Relaxed surfaces of InBr (Cmcm)

Miller indices refer to the conventional cell with roughly a = 4.4 Å, b = 12.1 Å, c = 4.5 Å. A slab's termination, or an adsorbate's site, needn't be the most stable one. Unless it was free, the lattice is the bulk crystal's, which may come from another functional.

A (010) slab (6 Br and 6 In atoms), relaxed in r2SCAN+rVV10:
12
Lattice="4.5135 0 0 0 4.5186 0 0 0 30.1044" pbc="T T F"
In 0 3.389 7.148
Br 2.257 1.13 7.754
Br 0 3.389 10.113
In 2.257 1.13 10.718
In 2.257 3.389 13.274
Br 0 1.13 13.849
Br 2.257 3.389 16.256
In 0 1.13 16.831
In 0 3.389 19.387
Br 2.257 1.13 19.991
Br 0 3.389 22.351
In 2.257 1.13 22.956

A (111) slab (10 Br and 10 In atoms), relaxed in r2SCAN+rVV10:
20
Lattice="6.3866 0 0 1.5949 6.3071 0 0 0 27.5987" pbc="T T F"
In 0.741 2.653 7.239
Br 4.045 3.168 7.417
Br 7.222 5.552 7.996
In 3.992 5.964 8.158
In 3.971 1.833 10.203
Br 0.769 2.38 10.307
Br 3.962 4.728 11.002
In 7.162 5.322 11.129
In 0.802 1.047 13.342
Br 3.998 1.597 13.524
Br 7.18 3.902 14.075
In 3.99 4.452 14.256
In 4.016 0.177 16.47
Br 0.83 0.771 16.597
Br 4.023 3.118 17.292
In 7.208 3.666 17.395
In 2.395 5.842 19.441
Br 5.551 6.254 19.603
Br 0.747 2.331 20.182
In 4.051 2.846 20.36

A (101) slab (14 Br and 14 In atoms), relaxed in r2SCAN+rVV10:
28
Lattice="6.3866 0 0 0 12.2034 0 0 0 23.9199" pbc="T T F"
In 2.342 7.393 7.226
In 5.535 10.912 7.226
Br 5.655 7.937 7.275
Br 2.461 10.368 7.275
Br 4.026 1.818 8.804
Br 0.833 4.284 8.804
In 0.815 1.378 8.897
In 4.008 4.724 8.897
In 5.568 7.395 10.25
In 2.375 10.91 10.25
Br 2.374 7.911 10.268
Br 5.567 10.394 10.268
In 3.996 1.147 11.96
Br 0.803 1.861 11.96
Br 3.996 4.241 11.96
In 0.803 4.954 11.96
In 2.424 7.395 13.67
Br 5.619 7.911 13.652
Br 2.425 10.394 13.652
In 5.617 10.91 13.67
In 0.791 1.378 15.023
In 3.984 4.724 15.023
Br 3.966 1.818 15.116
Br 0.773 4.284 15.116
Br 2.338 7.937 16.645
Br 5.531 10.368 16.645
In 5.651 7.393 16.694
In 2.457 10.912 16.694

A (131) slab (12 Br and 12 In atoms), relaxed in r2SCAN+rVV10:
24
Lattice="6.3866 0 0 -1.602 7.7572 0 0 0 29.0979" pbc="T T F"
In 2.386 0.638 7.311
Br 5.585 1.03 7.595
Br 2.397 2.976 9.07
In 5.612 3.269 9.423
In 3.923 6.347 9.612
Br 0.783 6.9 10.002
Br 5.58 1.018 11.525
In 2.383 1.493 11.865
In 0.779 4.462 12.201
Br 3.995 4.895 12.542
Br 0.802 6.777 14.031
In 3.998 7.241 14.404
In 3.976 2.488 14.694
Br 0.785 2.952 15.067
Br 3.979 4.834 16.556
In 0.809 5.267 16.897
In 0.807 0.479 17.232
Br 3.997 0.954 17.573
Br 0.805 2.829 19.096
In 4.052 3.382 19.486
In 2.362 6.46 19.675
Br -0.809 6.753 20.028
Br 3.991 0.942 21.503
In 0.804 1.333 21.787

A (201) slab (14 Br and 14 In atoms), relaxed in r2SCAN+rVV10:
28
Lattice="7.9209 0 0 -1.4797 7.7815 0 0 0 27.4632" pbc="T T F"
Br -0.315 2.748 7.266
In 5.482 4.815 7.421
In 1.967 4.511 8.164
Br -0.154 6.594 8.241
Br 3.697 7.356 9.171
In 2.869 1.395 9.316
In 7.463 1.531 9.973
Br 5.211 3.539 10.217
Br 1.172 4.285 11.109
In -1.129 6.267 11.302
In 3.537 6.256 12.079
Br 2.718 0.402 12.154
Br 6.436 1.194 13.231
In 4.233 3.185 13.348
In 0.91 3.029 14.115
Br 6.629 5.02 14.232
Br 2.426 5.812 15.309
In 0.127 7.739 15.385
In 4.793 7.729 16.161
Br 3.972 1.929 16.354
Br -0.067 2.675 17.247
In 5.602 4.683 17.491
In 2.275 4.819 18.147
Br -0.033 6.639 18.292
Br 3.818 7.401 19.222
In 3.176 1.703 19.299
In 7.583 1.399 20.042
Br 5.459 3.466 20.197

A (001) slab (12 Br and 12 In atoms), relaxed in r2SCAN+rVV10:
24
Lattice="6.5057 0 0 3.1314 8.4665 0 0 0 27.8957" pbc="T T F"
In 6.771 4.723 7.392
Br 4.025 5.731 7.367
Br 5.521 2.782 9.444
Br 7.177 6.911 9.428
In 4.296 7.98 9.361
In 2.847 3.88 9.453
Br 4.066 5.734 11.582
In 5.303 0.442 11.672
In 6.918 4.635 11.678
Br 2.563 1.452 11.775
Br 7.127 6.974 13.939
In 4.338 8.021 13.919
Br 5.562 2.741 13.956
In 2.773 3.788 13.977
Br 4.129 5.685 16.12
In 5.352 0.402 16.218
In 6.869 4.676 16.224
Br 2.5 1.501 16.313
In 4.413 8.113 18.443
Br 5.611 2.678 18.467
In 2.73 3.746 18.535
Br 7.087 7.015 18.452
In 5.205 0.49 20.503
Br 2.459 1.498 20.529

A (110) slab (8 Br and 8 In atoms), relaxed in r2SCAN+rVV10:
16
Lattice="4.5186 0 0 0 6.5057 0 0 0 30.3916" pbc="T T F"
In 1.13 2.594 7.363
Br 1.13 5.507 8.109
Br 3.389 2.434 9.383
In 3.389 5.426 10.184
In 1.13 1.042 11.603
Br 1.13 3.94 12.372
Br 3.389 0.929 13.738
In 3.389 3.839 14.528
In 1.13 6.041 15.863
Br 1.13 2.446 16.654
Br 3.389 5.94 18.019
In 3.389 2.333 18.789
In 1.13 4.454 20.207
Br 1.13 0.941 21.009
Br 3.389 4.373 22.283
In 3.389 0.78 23.029

A (150) slab (14 Br and 14 In atoms), relaxed in r2SCAN+rVV10:
28
Lattice="4.5186 0 0 0 12.8278 0 0 0 30.4033" pbc="T T F"
Br 3.389 10.737 7.274
In 1.13 8.662 7.574
Br 3.389 6.836 9.384
In 1.13 4.645 9.797
In 3.389 11.946 9.837
Br 1.13 9.937 10.417
Br 3.389 2.9 11.482
In 1.13 0.704 11.974
In 3.389 8.107 12.012
Br 1.13 5.947 12.5
Br 3.389 11.747 13.544
In 3.389 4.22 14.127
In 1.13 9.527 14.152
Br 1.13 2.009 14.638
Br 3.389 7.766 15.765
In 3.389 0.248 16.252
In 1.13 5.555 16.277
Br 1.13 10.856 16.86
Br 3.389 3.827 17.903
In 1.13 1.668 18.391
In 3.389 9.071 18.429
Br 1.13 6.875 18.922
Br 3.389 12.665 19.987
In 3.389 5.13 20.606
In 1.13 10.657 20.567
Br 1.13 2.939 21.019
In 3.389 1.113 22.829
Br 1.13 11.866 23.129
